Relaxed point defects in BaSn2P2 (P42mc)

Each is one defect in a periodic cell, named by the atoms that it adds and removes. Nearby atoms may have rearranged, and its site needn't be the most stable one. Unless it was free, the lattice is the bulk crystal's, which may come from another functional.

Ba in place of one Sn atom (Ba13P24Sn23, charge +2), loosely relaxed in r2SCAN+rVV10:
60
Lattice="-8.0888 8.0888 0 -8.0888 0 -9.0836 -8.0888 -8.0888 9.0836" pbc="T T T"
P -14.474 6.345 -6.974
P -9.973 1.873 -6.873
P -18.098 6.119 -6.831
Sn -13.673 4.116 -6.117
Sn -10.843 4.095 -6.08
Ba -8.259 -0.002 -4.649
Ba -12.25 -0.003 -4.293
Ba -4.326 -0.087 -4.156
Sn -17.702 4.012 -3.56
Sn -14.854 4.007 -3.624
Sn -9.703 3.98 -3.551
Sn -14.581 -4.105 -3.116
P -9.898 -1.876 -2.355
P -14.444 1.856 -2.361
P -6.374 -1.955 -2.296
P -10.05 1.846 -2.281
P -18.067 1.911 -2.177
P -10.045 6.109 -2.247
P -14.309 -1.827 -2.099
P -6.36 1.881 -2.097
P -14.337 -6.241 -1.792
Sn -12.067 -2.624 -1.404
Sn -12.275 2.564 -1.363
Sn -4.148 2.743 -1.3
Sn -12.271 5.401 -1.311
Sn -12.087 -5.41 -1.049
Ba -16.217 4.034 -0.295
Ba -16.343 -0.057 -0.187
Ba -0.346 -0.016 -0.158
Ba -8.047 -0.067 -0.028
Ba -8.314 3.932 0.144
Ba -15.663 -3.93 0.742
Sn -12.079 1.198 1.025
Sn -11.819 -1.567 1.078
Sn -4.078 -1.414 1.134
Sn -20.38 -1.046 1.079
Sn -4.075 1.366 1.071
Sn -12.17 -6.282 1.611
P -9.576 -2.017 2.145
P -18.169 -1.793 2.127
P -17.836 1.694 2.215
P -6.258 1.822 2.241
P -14.291 0.928 2.275
P -10.019 1.799 2.294
P -13.988 -1.337 2.444
P -6.12 -1.656 2.513
P -14.221 -5.737 3.098
Sn -8.808 -4.276 3.085
Sn -10.965 3.96 3.101
Sn -5.852 -4.077 3.172
Ba -12.011 -3.399 4.039
Ba -8.181 0.008 4.443
Ba -16.442 -0.238 4.486
Ba -12.348 0.541 4.935
Sn -14.99 -4.403 5.361
Sn -9.222 -4.078 5.917
P -14.279 -2.112 6.236
P -10.158 -1.816 6.438
P -10.244 -6.249 6.536
Sn -12.252 -2.467 7.686

Ba in place of one Sn atom (Ba13P24Sn23, charge +4), relaxed in r2SCAN+rVV10:
60
Lattice="-8.0888 8.0888 0 -8.0888 0 -9.0836 -8.0888 -8.0888 9.0836" pbc="T T T"
Ba -8.247 -0.035 -8.905
P -14.435 6.144 -6.913
P -9.961 -1.887 -6.707
P -10.034 1.801 -6.698
Sn -13.683 3.972 -5.932
Sn -10.861 4.027 -5.934
Ba -8.081 -0.201 -4.468
Ba -16.027 -0.139 -4.532
Ba -12.051 0.009 -4.355
Ba -4.146 0.25 -4.149
Sn -14.704 3.988 -3.391
Sn -10.182 3.859 -3.257
Sn -17.478 4.025 -3.322
P -17.944 -1.852 -2.256
P -6.069 -1.911 -2.282
P -6.462 1.957 -2.282
P -9.897 -1.905 -2.152
P -9.86 1.655 -2.19
P -17.899 1.819 -2.185
P -14.3 1.783 -2.243
P -9.574 6.075 -2.2
P -14.448 -2.174 -2.095
P -22.349 1.624 -1.835
Sn -4.365 2.835 -1.369
Sn -12.123 -2.696 -1.325
Sn -12.108 2.481 -1.331
Sn -11.954 5.456 -1.35
Sn -20.053 2.564 -1.206
Ba -7.846 -0.083 -0.022
Ba -16.098 -0.042 0.007
Ba -16.527 -4.076 0.217
Ba -16.042 3.983 0.195
Ba -8.264 3.823 0.353
Sn -12.018 -1.383 1.106
Sn -4.095 1.44 1.076
Sn -20.273 -1.455 1.204
Sn -3.985 -1.415 1.15
Sn -20.185 1.302 1.226
Sn -12.055 1.409 1.189
P -17.948 1.812 2.234
P -6.155 -1.963 2.277
P -9.822 -1.781 2.273
P -14.241 1.797 2.303
P -18.062 -1.87 2.375
P -14.232 -1.824 2.438
P -6.227 1.699 2.374
P -9.897 1.813 2.361
P -14.304 -6.239 2.487
Sn -13.24 -4.058 2.475
Sn -10.494 -4.028 3.104
Sn -5.399 -4.118 3.289
Sn -10.657 4.006 3.334
Ba -16.292 0.346 4.52
Ba -11.804 0.138 4.596
Ba -14.924 -3.378 5.417
Sn -6.734 -4.302 5.706
Sn -9.55 -4.085 5.704
P -14.16 -0.553 6.766
P -10.159 -6.137 6.974
Sn -12.192 -2.216 7.631

Ba in place of one Sn atom (Ba13P24Sn23, charge -2), loosely relaxed in r2SCAN+rVV10:
60
Lattice="-8.0888 8.0888 0 -8.0888 0 -9.0836 -8.0888 -8.0888 9.0836" pbc="T T T"
P -9.938 -1.816 -6.719
P -10.01 1.815 -6.693
P -14.308 6.195 -6.652
Sn -13.573 3.959 -5.77
Sn -10.712 3.97 -5.551
Ba -16.216 0.023 -4.522
Ba -8.07 0.051 -4.471
Ba -12.124 -0.069 -4.364
Ba -4.115 -0.195 -4.095
Sn -8.954 4.098 -3.388
Sn -14.823 3.965 -3.314
Sn -17.597 4.071 -3.256
P -18.149 -1.877 -2.293
P -14.387 -1.781 -2.209
P -9.988 -1.764 -2.224
P -6.321 1.701 -2.172
P -14.309 1.787 -2.162
P -9.715 1.962 -2.156
P -9.835 6.189 -2.158
P -6.245 -1.966 -2.133
P -18.063 1.879 -2.115
Sn -12.022 2.556 -1.416
Sn -12.184 -2.546 -1.253
Sn -4.187 2.578 -1.312
Sn -12.051 5.377 -1.337
Sn -12.206 -5.419 -1.19
Ba -16.986 -4.117 0.039
Ba -8.055 -0.002 -0.005
Ba -16.016 -8.047 0.118
Ba -16.091 -0.082 0.115
Ba -7.98 4.062 0.12
Ba -7.891 -4.06 0.286
Sn -4.003 -1.447 1.114
Sn -12.05 -1.223 1.225
Sn -20.192 1.238 1.24
Sn -4.049 1.356 1.152
Sn -12.099 1.544 1.157
Sn -20.213 -1.534 1.259
Sn -13.762 -3.988 1.437
P -9.794 -1.848 2.187
P -17.923 1.811 2.209
P -6.219 1.766 2.349
P -18.043 -1.962 2.408
P -6.149 -1.812 2.386
P -14.252 1.901 2.395
P -9.948 1.886 2.388
P -14.2 -6.318 2.583
P -14.129 -1.684 2.624
Sn -10.845 -4.047 2.831
Sn -10.653 4.09 3.325
Sn -5.433 -3.996 3.391
Ba -16.227 -0.051 4.608
Ba -13.701 -4.025 4.948
Ba -12.233 0.22 4.967
Sn -9.67 -4.021 5.456
Sn -6.84 -3.98 5.774
P -10.053 -6.191 6.745
P -6.349 -6.146 6.944
P -14.475 -1.756 6.998
Sn -12.283 -2.559 7.795

Ba in place of one Sn atom (Ba13P24Sn23, charge -4), loosely relaxed in r2SCAN+rVV10:
60
Lattice="-8.0888 8.0888 0 -8.0888 0 -9.0836 -8.0888 -8.0888 9.0836" pbc="T T T"
P -9.949 -1.811 -6.72
P -10.051 1.828 -6.66
P -14.34 6.188 -6.721
Sn -13.63 3.963 -5.796
Sn -10.796 3.983 -5.534
Ba -8.002 0.015 -4.486
Ba -12.047 0.006 -4.334
Ba -3.985 -0.113 -4.206
Sn -9.039 4.028 -3.387
Sn -14.792 3.99 -3.297
Sn -17.558 4.063 -3.306
P -14.237 -1.671 -2.31
P -18.075 -1.863 -2.24
P -6.181 -1.895 -2.199
P -9.878 -1.773 -2.24
P -9.792 1.899 -2.156
P -9.79 6.162 -2.153
P -6.351 1.718 -2.13
P -14.307 1.803 -2.145
P -17.975 1.884 -2.12
Sn -4.17 2.576 -1.363
Sn -12.106 -2.523 -1.283
Sn -12.049 2.581 -1.342
Sn -12.031 5.416 -1.347
Sn -12.135 -5.431 -1.226
Ba -8.075 -0.037 0.004
Ba -15.977 -7.938 0.105
Ba -17.171 -4.062 0.119
Ba -16.055 -0.134 0.145
Ba -7.958 4.09 0.09
Ba -8.105 -4.099 0.38
Sn -4.015 -1.43 1.113
Sn -4.068 1.377 1.133
Sn -20.227 -1.491 1.22
Sn -20.216 1.303 1.22
Sn -12.117 1.452 1.179
Sn -13.908 -4.009 1.293
Sn -12.095 -1.341 1.258
P -9.866 -1.904 2.298
P -6.178 -1.83 2.334
P -6.237 1.748 2.346
P -17.984 1.832 2.279
P -14.27 1.883 2.398
P -9.972 1.855 2.417
P -18.115 -1.919 2.499
P -14.238 -6.346 2.568
P -14.214 -1.701 2.608
Sn -11.045 -4.069 3.021
Sn -10.701 4.085 3.302
Sn -5.475 -3.999 3.395
Ba -8.067 -0.058 4.559
Ba -16.144 0.051 4.645
Ba -13.847 -4.028 4.905
Ba -12.086 0.124 4.865
Sn -9.513 -4.014 5.462
Sn -6.733 -3.957 5.881
P -9.983 -6.189 6.805
P -14.268 1.859 6.812
P -14.473 -1.752 7.019
Sn -12.249 -2.562 7.747

Ba in place of one Sn atom (Ba13P24Sn23, charge +3, atomic moments summing to 0.5 μB), relaxed in r2SCAN+rVV10:
60
Lattice="-8.0888 8.0888 0 -8.0888 0 -9.0836 -8.0888 -8.0888 9.0836" pbc="T T T"
P -14.468 6.367 -6.964
P -9.998 1.889 -6.852
P -10.001 -1.932 -6.829
Sn -13.697 4.133 -6.101
Sn -10.87 4.106 -6.051
Ba -8.24 -0.005 -4.637
Ba -12.218 0.021 -4.279
Ba -4.374 -0.143 -4.159
Sn -17.724 4.045 -3.57
Sn -14.875 4.012 -3.61
Sn -9.716 3.985 -3.537
Sn -14.504 -4.057 -3.126
P -9.925 -1.852 -2.352
P -14.454 1.862 -2.351
P -6.386 -1.966 -2.268
P -18.111 1.941 -2.205
P -10.051 1.862 -2.245
P -10.062 6.117 -2.233
P -6.374 1.919 -2.133
P -14.3 -1.793 -2.039
P -14.349 -6.253 -1.871
Sn -12.066 -2.606 -1.353
Sn -12.288 2.553 -1.327
Sn -4.174 2.789 -1.322
Sn -12.285 5.395 -1.273
Sn -12.125 -5.415 -1.061
Ba -16.506 -0.075 -0.258
Ba -16.27 4.035 -0.302
Ba -0.372 0.028 -0.136
Ba -8.031 -0.035 -0.036
Ba -8.308 3.939 0.133
Ba -15.699 -3.994 0.752
Sn -12.082 1.126 1.042
Sn -4.066 -1.359 1.131
Sn -20.381 -1.047 1.071
Sn -4.091 1.424 1.061
Sn -11.69 -1.646 1.182
Sn -12.179 -6.293 1.584
P -18.175 -1.8 2.126
P -9.449 -2.046 2.191
P -14.3 0.566 2.226
P -17.826 1.748 2.2
P -6.285 1.862 2.211
P -10.055 1.794 2.31
P -13.937 -1.555 2.483
P -6.094 -1.568 2.549
P -14.238 -5.808 3.069
Sn -8.701 -4.299 3.147
Sn -10.944 3.99 3.075
Sn -5.789 -3.966 3.155
Ba -11.904 -3.633 4.069
Ba -8.15 0.081 4.45
Ba -16.504 -0.16 4.538
Ba -12.281 0.536 4.901
Sn -15.013 -4.408 5.279
Sn -9.154 -4.033 6.01
P -14.241 -2.1 6.068
P -10.189 -1.792 6.401
P -10.296 -6.178 6.466
Sn -12.3 -2.424 7.645

Ba in place of one Sn atom (Ba13P24Sn23, charge +1, atomic moments summing to 0.5 μB), loosely relaxed in r2SCAN+rVV10:
60
Lattice="-8.0888 8.0888 0 -8.0888 0 -9.0836 -8.0888 -8.0888 9.0836" pbc="T T T"
P -14.479 6.34 -6.96
P -9.971 1.884 -6.861
P -18.034 6.152 -6.837
Sn -13.664 4.124 -6.08
Sn -10.833 4.106 -6.077
Ba -8.269 -0.008 -4.641
Ba -12.257 -0.032 -4.279
Ba -4.324 -0.075 -4.142
Sn -14.818 4.011 -3.569
Sn -17.645 4.018 -3.539
Sn -9.697 3.98 -3.543
P -9.883 -1.877 -2.325
P -6.346 -1.948 -2.25
P -10.042 1.848 -2.27
P -14.418 1.853 -2.33
P -14.316 -1.877 -2.189
P -18.055 1.909 -2.169
P -10.03 6.117 -2.245
P -6.362 1.884 -2.092
P -14.337 -6.248 -1.84
Sn -12.078 -2.63 -1.421
Sn -12.255 2.566 -1.323
Sn -4.148 2.742 -1.293
Sn -12.241 5.408 -1.273
Sn -12.096 -5.417 -1.069
Ba -16.298 -0.063 -0.172
Ba -0.352 -0.006 -0.153
Ba -16.246 4.029 -0.246
Ba -8.055 -0.069 0.006
Ba -8.326 3.931 0.182
Ba -15.644 -3.946 0.679
Sn -11.902 -1.539 1.052
Sn -20.388 -1.042 1.083
Sn -12.089 1.234 1.087
Sn -4.077 1.373 1.088
Sn -4.057 -1.408 1.174
Sn -12.176 -6.278 1.604
P -9.673 -1.986 2.139
P -18.17 -1.786 2.12
P -17.852 1.725 2.22
P -14.289 0.885 2.313
P -10.008 1.834 2.317
P -6.256 1.837 2.258
P -14.098 -1.434 2.356
P -6.124 -1.67 2.516
Sn -5.867 -4.17 2.951
P -14.233 -5.746 3.094
Sn -8.855 -4.215 3.081
Sn -10.955 4.019 3.16
Ba -12.03 -3.39 4.028
Ba -8.191 -0.006 4.436
Ba -16.439 -0.227 4.479
Ba -12.32 0.541 4.914
Sn -14.985 -4.408 5.35
Sn -6.459 -4.149 5.81
Sn -9.208 -4.077 5.913
P -14.261 -2.108 6.205
P -10.244 -6.247 6.544
P -10.153 -1.821 6.469
Sn -12.259 -2.468 7.692

Ba in place of one Sn atom (Ba13P24Sn23, charge -1, atomic moments summing to 0.5 μB), loosely relaxed in r2SCAN+rVV10:
60
Lattice="-8.0888 8.0888 0 -8.0888 0 -9.0836 -8.0888 -8.0888 9.0836" pbc="T T T"
P -9.923 -1.844 -6.698
P -9.894 1.832 -6.733
P -14.196 1.798 -6.601
P -14.225 6.148 -6.538
Sn -13.359 3.964 -5.629
Sn -10.432 4.005 -5.55
Ba -16.213 -0.002 -4.501
Ba -12.186 -0.134 -4.374
Ba -8.099 0.061 -4.441
Ba -4.202 -0.179 -4.111
Sn -14.8 3.941 -3.287
Sn -17.578 4.086 -3.261
Sn -8.845 4.289 -3.156
P -14.468 -1.883 -2.198
P -10.026 -1.761 -2.211
P -6.354 1.702 -2.192
P -9.968 6.373 -2.215
P -6.302 -1.98 -2.089
P -14.262 1.756 -2.15
P -18.047 1.886 -2.136
P -9.585 2.082 -2.068
Sn -11.969 2.6 -1.461
Sn -12.228 -2.592 -1.259
Sn -4.234 2.555 -1.284
Sn -12.094 5.41 -1.322
Sn -12.214 -5.475 -1.22
Ba -16.992 -4.085 -0.125
Ba -8.019 -0.009 0.011
Ba -16.077 -0.057 0.121
Ba -16.029 -8.073 0.166
Ba -7.881 -4.068 0.289
Ba -7.927 3.968 0.464
Sn -3.985 -1.437 1.142
Sn -12.078 1.574 1.104
Sn -20.215 -1.553 1.244
Sn -12.073 -1.21 1.189
Sn -20.186 1.224 1.232
Sn -3.988 1.382 1.2
Sn -13.775 -3.994 1.427
P -9.814 -1.812 2.156
P -17.914 1.821 2.165
P -17.972 -1.954 2.27
P -14.235 1.912 2.348
P -6.147 -1.788 2.404
P -9.964 1.866 2.433
P -14.181 -6.328 2.59
P -14.122 -1.683 2.635
Sn -10.843 -4.033 2.743
Sn -5.455 -3.992 3.361
Sn -10.679 4.078 3.35
Ba -16.261 0.01 4.578
Ba -12.147 0.335 4.742
Ba -13.614 -4.046 4.889
Sn -9.748 -4.005 5.386
Sn -6.903 -4.058 5.721
P -10.143 -6.16 6.67
P -10.265 -1.867 6.678
P -6.345 -6.233 6.887
P -14.801 -2.032 7.068
Sn -12.431 -2.606 7.792

Ba in place of one Sn atom (Ba13P24Sn23, charge -3, atomic moments summing to 0.5 μB), relaxed in r2SCAN+rVV10:
60
Lattice="-8.0888 8.0888 0 -8.0888 0 -9.0836 -8.0888 -8.0888 9.0836" pbc="T T T"
P -9.925 -1.812 -6.727
P -10.028 1.816 -6.664
P -14.31 6.191 -6.675
Sn -13.589 3.959 -5.777
Sn -10.743 3.974 -5.547
Ba -8.054 0.048 -4.47
Ba -12.106 -0.041 -4.361
Ba -4.067 -0.167 -4.147
Sn -8.986 4.075 -3.403
Sn -14.81 3.964 -3.307
Sn -17.58 4.066 -3.295
P -18.111 -1.86 -2.278
P -14.32 -1.73 -2.252
P -6.237 -1.952 -2.151
P -9.95 -1.775 -2.239
P -6.312 1.695 -2.152
P -14.31 1.784 -2.156
P -9.754 1.945 -2.168
P -9.83 6.173 -2.171
P -18.034 1.89 -2.12
Sn -12.039 2.566 -1.377
Sn -4.162 2.578 -1.338
Sn -12.051 5.394 -1.334
Sn -12.183 -5.425 -1.188
Sn -12.155 -2.533 -1.249
Ba -17.118 -4.105 0.035
Ba -8.076 -0.01 0.007
Ba -16.013 -8.013 0.121
Ba -16.089 -0.103 0.14
Ba -7.937 4.066 0.093
Ba -7.97 -4.093 0.327
Sn -4.004 -1.437 1.124
Sn -4.053 1.372 1.146
Sn -20.211 -1.513 1.24
Sn -20.199 1.273 1.246
Sn -12.104 1.502 1.175
Sn -12.062 -1.282 1.26
Sn -13.903 -3.986 1.355
P -9.807 -1.893 2.218
P -17.944 1.828 2.243
P -6.229 1.768 2.341
P -18.067 -1.95 2.445
P -6.152 -1.809 2.383
P -14.252 1.9 2.413
P -9.942 1.868 2.387
P -14.221 -6.328 2.575
P -14.162 -1.684 2.627
Sn -10.939 -4.057 2.963
Sn -10.654 4.085 3.29
Sn -5.426 -3.991 3.382
Ba -16.205 0 4.619
Ba -8.117 -0.017 4.559
Ba -13.774 -4.027 4.923
Ba -12.194 0.184 4.931
Sn -9.571 -4.018 5.465
Sn -6.774 -3.964 5.81
P -10.018 -6.204 6.754
P -6.289 -6.168 6.899
P -14.445 -1.728 7.002
Sn -12.255 -2.559 7.774

Ba in place of one P atom (Ba13P23Sn24, charge +3), loosely relaxed in r2SCAN+rVV10:
60
Lattice="-8.0888 8.0888 0 -8.0888 0 -9.0836 -8.0888 -8.0888 9.0836" pbc="T T T"
P -14.311 6.117 -7.035
P -10.053 1.753 -6.877
P -10.23 -1.75 -6.803
Sn -13.623 3.924 -6.076
Sn -10.705 3.935 -5.792
Ba -8.097 -0.447 -4.914
Ba -16.036 0.071 -4.497
Ba -11.949 -0.035 -4.21
Sn -14.77 4.028 -3.566
Sn -9.162 3.918 -3.384
Sn -17.569 4.11 -3.358
P -5.983 -1.814 -2.623
P -17.707 -1.78 -2.253
P -14.16 -1.73 -2.255
P -14.258 1.936 -2.284
P -9.684 6.147 -2.264
P -9.73 1.783 -2.158
P -9.807 -1.804 -2.133
P -17.961 1.956 -2.14
Ba -6.605 0.972 -1.465
Sn -11.966 5.443 -1.53
Sn -12.02 2.605 -1.366
Sn -12.11 -5.402 -1.225
Sn -12.032 -2.549 -1.202
Ba -16.106 -0.045 0.004
Ba -16.287 -4.092 0.233
Ba -16.223 3.917 0.186
Ba -8.548 4.201 0.424
Ba -8.952 -0.243 0.622
Sn -4.227 -1.413 0.914
Sn -4.089 1.409 0.951
Sn -20.158 -1.376 1.116
Sn -12.229 1.436 1.149
Sn -20.257 1.406 1.21
Sn -12.305 -1.402 1.309
P -6.409 1.812 1.904
P -6.409 -1.803 2.089
P -14.52 -2.009 2.26
P -18.045 1.876 2.31
P -14.402 1.916 2.255
P -18.057 -1.936 2.365
P -14.317 -6.38 2.501
P -10.14 2.007 2.452
P -10.297 -1.782 2.774
Sn -5.663 -3.94 3.154
Sn -13.68 -4.122 3.355
Sn -10.849 -4.121 3.36
Sn -10.937 4.193 3.353
Ba -19.876 -0.17 4.518
Ba -16.01 0.003 4.486
Ba -11.984 0.322 4.826
Sn -9.356 -3.996 5.653
Sn -6.607 -3.913 5.722
Sn -14.392 -3.973 6.035
P -14.098 -1.56 6.673
P -6.193 -6.105 6.839
P -9.905 -6.142 6.874
Sn -11.893 -2.246 7.64
Sn -11.982 -5.065 7.668
Ba -16.021 0.037 8.935

Sn in place of one Ba atom (Ba11P24Sn25, charge +2), relaxed in r2SCAN+rVV10:
60
Lattice="-8.0888 8.0888 0 -8.0888 0 -9.0836 -8.0888 -8.0888 9.0836" pbc="T T T"
P -14.207 6.308 -6.78
P -9.988 -1.838 -6.734
P -9.921 1.879 -6.706
Sn -13.595 4.064 -5.855
Sn -10.769 4.031 -5.731
Ba -8.094 -0.033 -4.532
Ba -12.065 0.051 -4.323
Ba -4.104 -0.012 -4.229
Sn -17.579 4.017 -3.423
Sn -14.795 4.033 -3.389
Sn -9.472 4.088 -3.319
P -14.224 -1.766 -2.448
P -9.889 -1.868 -2.257
P -6.276 -1.882 -2.205
P -18.001 1.842 -2.201
P -14.354 1.837 -2.249
P -9.893 1.895 -2.179
P -6.255 1.888 -2.168
P -9.938 6.269 -2.162
Sn -12.115 -2.6 -1.449
Sn -12.133 -5.462 -1.345
Sn -12.148 2.604 -1.35
Sn -4.033 2.686 -1.337
Sn -12.151 5.465 -1.307
Ba -16.225 -7.785 -0.055
Ba -16.178 -0.296 -0.121
Ba -8.081 -0.004 -0.033
Ba -16.141 3.906 0.135
Ba -8.156 4.148 0.268
Sn -16.126 -4.105 1.076
Sn -12.22 -1.481 1.11
Sn -20.129 -1.395 1.115
Sn -12.2 1.327 1.094
Sn -20.269 1.448 1.146
Sn -3.988 1.426 1.12
Sn -4.066 -1.395 1.155
P -9.979 -1.954 2.113
P -14.408 -2.089 2.245
P -17.936 -1.996 2.272
P -6.275 -1.877 2.257
P -18.073 1.737 2.319
P -14.356 1.785 2.289
P -10.028 1.821 2.273
P -6.167 1.851 2.286
P -14.35 -6.196 2.414
Sn -10.561 -4.094 3.208
Sn -5.544 -4.076 3.208
Sn -10.776 4.029 3.214
Sn -13.412 -4.079 3.418
Ba -8.043 0.051 4.435
Ba -16.182 -0.022 4.517
Ba -12.102 0.213 4.709
Sn -6.676 -4.054 5.748
Sn -14.801 -4.006 5.8
Sn -9.414 -4.01 5.776
P -10.047 -6.254 6.642
P -10.06 -1.726 6.551
P -14.256 1.785 6.729
P -14.388 -1.779 6.9
Sn -12.136 -2.522 7.647

Sn in place of one Ba atom (Ba11P24Sn25, charge -2), loosely relaxed in r2SCAN+rVV10:
60
Lattice="-8.0888 8.0888 0 -8.0888 0 -9.0836 -8.0888 -8.0888 9.0836" pbc="T T T"
P -9.963 1.842 -6.66
P -14.205 1.78 -6.645
P -14.24 6.251 -6.606
P -10.108 -1.809 -6.52
Sn -13.516 4.017 -5.76
Sn -10.694 4.056 -5.776
Ba -8.093 0.01 -4.59
Ba -4.083 -0.003 -4.368
Ba -12.127 0.021 -4.293
Sn -17.558 3.99 -3.349
Sn -14.786 4.033 -3.325
Sn -9.439 4.066 -3.33
P -9.951 1.834 -2.273
P -9.891 6.345 -2.27
P -17.998 -1.844 -2.223
P -14.284 -1.831 -2.228
P -6.302 -1.84 -2.172
P -17.994 1.773 -2.226
P -6.23 1.817 -2.222
P -9.828 -1.918 -2.129
P -14.419 1.855 -2.127
Sn -20.238 2.551 -1.385
Sn -12.119 5.483 -1.388
Sn -12.086 -2.66 -1.325
Sn -12.152 2.607 -1.32
Sn -4.04 2.596 -1.295
Ba -16.181 -0.096 0.01
Ba -8.082 0.213 0.021
Ba -8.098 -3.991 0.231
Ba -16.132 -4.452 0.378
Ba -8.17 4.801 0.353
Sn -20.249 -1.421 1.142
Sn -12.145 -1.433 1.134
Sn -4.042 -1.436 1.131
Sn -20.267 1.373 1.112
Sn -12.122 1.362 1.132
Sn -3.985 1.356 1.171
P -18.063 1.857 2.234
P -18.058 -1.877 2.286
P -14.318 -1.928 2.293
P -6.255 -1.886 2.27
P -9.96 -1.817 2.33
P -14.315 1.79 2.29
P -9.972 1.874 2.329
P -14.242 -6.249 2.45
Sn -5.54 -4.091 3.225
Sn -10.643 -4.042 3.241
Sn -13.484 -4.049 3.332
Sn -10.794 4.016 3.328
Ba -16.194 -0.036 4.398
Ba -8.082 -0.018 4.542
Ba -12.131 -0.03 4.707
Sn -9.443 -4.027 5.721
Sn -6.696 -4.019 5.724
Sn -14.762 -4.041 5.778
P -9.968 -6.299 6.698
P -14.368 1.774 6.73
P -14.341 -1.773 6.832
Sn -12.127 -2.614 7.741
Sn -16.216 0.177 7.953

Sn in place of one Ba atom (Ba11P24Sn25, charge -4), loosely relaxed in r2SCAN+rVV10:
60
Lattice="-8.0888 8.0888 0 -8.0888 0 -9.0836 -8.0888 -8.0888 9.0836" pbc="T T T"
P -10.013 -1.826 -6.696
P -10.026 1.811 -6.588
P -14.193 6.249 -6.539
Sn -13.408 4.025 -5.698
Sn -10.577 4.039 -5.56
Ba -8.11 0.049 -4.553
Ba -12.146 -0.065 -4.468
Ba -4.123 0.01 -4.355
Sn -17.624 3.994 -3.419
Sn -14.859 4.026 -3.365
Sn -9.638 4.038 -2.897
P -18.215 -1.552 -2.375
P -10.152 1.556 -2.37
P -14.33 -1.838 -2.253
P -18.07 1.797 -2.278
P -9.876 6.985 -2.334
P -9.909 -1.914 -2.234
P -6.386 -1.883 -2.152
P -14.534 1.814 -2.197
P -6.366 1.938 -2.079
Sn -12.042 5.52 -1.578
Sn -3.957 2.593 -1.532
Sn -12.135 -2.647 -1.366
Sn -12.265 2.527 -1.374
Sn -20.278 2.572 -1.354
Ba -16.233 -0.119 -0.038
Ba -8.142 0.115 -0.018
Ba -8.037 -4.012 0.208
Ba -7.889 4.49 0.429
Ba -16.1 -4.553 0.496
Sn -3.98 -1.384 0.981
Sn -12.148 1.293 1.078
Sn -3.979 1.48 1.062
Sn -12.084 -1.523 1.157
Sn -20.222 -1.409 1.179
Sn -20.221 1.406 1.174
P -18.008 -1.978 2.244
P -6.168 -1.846 2.217
P -9.98 1.844 2.243
P -14.261 -2.009 2.294
P -9.886 -1.889 2.325
P -14.312 1.831 2.253
P -18.006 1.882 2.257
P -6.148 1.9 2.328
P -14.174 -6.237 2.548
Sn -5.507 -4.056 3.217
Sn -10.763 4.031 3.193
Sn -13.355 -4.051 3.46
Sn -10.478 -4.062 3.466
Ba -16.161 -0.06 4.3
Ba -8.129 -0.055 4.509
Ba -12.172 0.06 4.669
Sn -6.876 -3.976 5.643
Sn -14.982 -4.058 5.705
Sn -9.607 -4.033 6.152
P -14.389 -1.758 6.721
P -14.375 1.857 6.713
P -9.878 -6.913 6.754
Sn -12.221 -2.54 7.732
Sn -16.055 -0.013 8.181

Sn in place of one Ba atom (Ba11P24Sn25, charge +1, atomic moments summing to 0.6 μB), relaxed in r2SCAN+rVV10:
60
Lattice="-8.0888 8.0888 0 -8.0888 0 -9.0836 -8.0888 -8.0888 9.0836" pbc="T T T"
P -14.219 6.304 -6.769
P -9.987 -1.831 -6.735
P -9.923 1.873 -6.718
Sn -13.589 4.061 -5.86
Sn -10.762 4.031 -5.755
Ba -8.092 -0.041 -4.539
Ba -12.088 0.01 -4.325
Ba -4.1 -0.003 -4.237
Sn -17.579 4.022 -3.43
Sn -14.796 4.029 -3.397
Sn -9.471 4.077 -3.339
P -14.24 -1.768 -2.426
P -9.898 -1.878 -2.246
P -6.271 -1.889 -2.205
P -14.361 1.838 -2.249
P -17.997 1.855 -2.203
P -9.902 1.885 -2.203
P -6.265 1.873 -2.171
P -9.937 6.258 -2.179
Sn -12.128 -2.61 -1.415
Sn -12.139 -5.462 -1.349
Sn -12.149 2.59 -1.347
Sn -4.037 2.67 -1.342
Sn -12.145 5.45 -1.308
Ba -16.209 -7.75 -0.072
Ba -16.182 -0.282 -0.122
Ba -8.09 0.001 -0.029
Ba -16.162 3.93 0.147
Ba -8.139 4.174 0.265
Sn -16.094 -4.054 1.089
Sn -12.207 -1.487 1.104
Sn -20.145 -1.409 1.107
Sn -4.06 -1.395 1.141
Sn -12.194 1.319 1.099
Sn -20.27 1.418 1.13
Sn -3.992 1.415 1.113
P -9.976 -1.907 2.164
P -17.941 -1.972 2.275
P -14.396 -2.049 2.282
P -6.263 -1.854 2.263
P -18.081 1.75 2.302
P -14.355 1.79 2.279
P -10.026 1.822 2.283
P -6.168 1.847 2.287
P -14.335 -6.187 2.416
Sn -10.552 -4.082 3.209
Sn -5.548 -4.068 3.199
Sn -10.777 4.034 3.208
Sn -13.399 -4.068 3.417
Ba -8.054 0.019 4.439
Ba -16.177 -0.01 4.509
Ba -12.093 0.196 4.714
Sn -6.675 -4.043 5.73
Sn -14.796 -4.018 5.789
Sn -9.419 -4.018 5.754
P -10.051 -1.747 6.592
P -10.037 -6.261 6.655
P -14.26 1.795 6.713
P -14.404 -1.808 6.929
Sn -12.142 -2.553 7.668
